Relaxed crystal structures

CsRb2As (Fm-3m), relaxed in r2SCAN:
{"group": "Fm-3m", "cell": {"a": 8.555}, "sites": [["As", "4a", 0, 0, 0], ["Cs", "4b", 0.5, 0.5, 0.5], ["Rb", "8c", 0.25, 0.25, 0.25]]}

FrRb2As (Fm-3m), relaxed in r2SCAN:
{"group": "Fm-3m", "cell": {"a": 8.658}, "sites": [["As", "4a", 0, 0, 0], ["Fr", "4b", 0.5, 0.5, 0.5], ["Rb", "8c", 0.25, 0.25, 0.25]]}

FrRb2As (Cmcm), relaxed in r2SCAN:
{"group": "Cmcm", "cell": {"a": 8.853, "b": 8.631, "c": 8.563}, "sites": [["Fr", "4c", 0, 0.2042, 0.25], ["Rb", "8e", 0.2774, 0, 0], ["As", "4c", 0, 0.7631, 0.25]]}

FrK2As (Fm-3m), relaxed in r2SCAN:
{"group": "Fm-3m", "cell": {"a": 8.377}, "sites": [["As", "4a", 0, 0, 0], ["Fr", "4b", 0.5, 0.5, 0.5], ["K", "8c", 0.25, 0.25, 0.25]]}

FrK2As (Fm-3m), relaxed in PBEsol:
{"group": "Fm-3m", "cell": {"a": 8.297}, "sites": [["As", "4a", 0, 0, 0], ["Fr", "4b", 0.5, 0.5, 0.5], ["K", "8c", 0.25, 0.25, 0.25]]}

Cs2KAs (F-43m), relaxed in r2SCAN:
{"group": "F-43m", "cell": {"a": 8.594}, "sites": [["As", "4a", 0, 0, 0], ["Cs", "4b", 0.5, 0.5, 0.5], ["K", "4c", 0.25, 0.25, 0.25], ["Cs", "4d", 0.75, 0.75, 0.75]]}

CsBaAs (F-43m), relaxed in r2SCAN:
{"group": "F-43m", "cell": {"a": 8.128}, "sites": [["As", "4a", 0, 0, 0], ["Ba", "4c", 0.25, 0.25, 0.25], ["Cs", "4d", 0.75, 0.75, 0.75]]}

FrRbKAs (F-43m), relaxed in r2SCAN:
{"group": "F-43m", "cell": {"a": 8.523}, "sites": [["As", "4a", 0, 0, 0], ["Fr", "4b", 0.5, 0.5, 0.5], ["K", "4c", 0.25, 0.25, 0.25], ["Rb", "4d", 0.75, 0.75, 0.75]]}

Ba2AuAs (Fm-3m), relaxed in r2SCAN:
{"group": "Fm-3m", "cell": {"a": 7.983}, "sites": [["As", "4a", 0, 0, 0], ["Au", "4b", 0.5, 0.5, 0.5], ["Ba", "8c", 0.25, 0.25, 0.25]]}

FrK2As (P-3m1), relaxed in r2SCAN:
{"group": "P-3m1", "cell": {"a": 5.859, "c": 11.377}, "sites": [["As", "2d", "1/3", "2/3", 0.2247], ["K", "2c", 0, 0, 0.2181], ["Fr", "2d", "1/3", "2/3", 0.6001], ["K", "2d", "1/3", "2/3", 0.9275]]}

FrK2As (P63cm), relaxed in r2SCAN:
{"group": "P6_3cm", "cell": {"a": 10.255, "c": 11.187}, "sites": [["As", "6c", 0.3227, 0, 0.25], ["K", "2a", 0, 0, 0.2043], ["K", "4b", "1/3", "2/3", 0.2727], ["Fr", "6c", 0.3602, 0, 0.5848], ["K", "6c", 0.2892, 0, 0.9151]]}
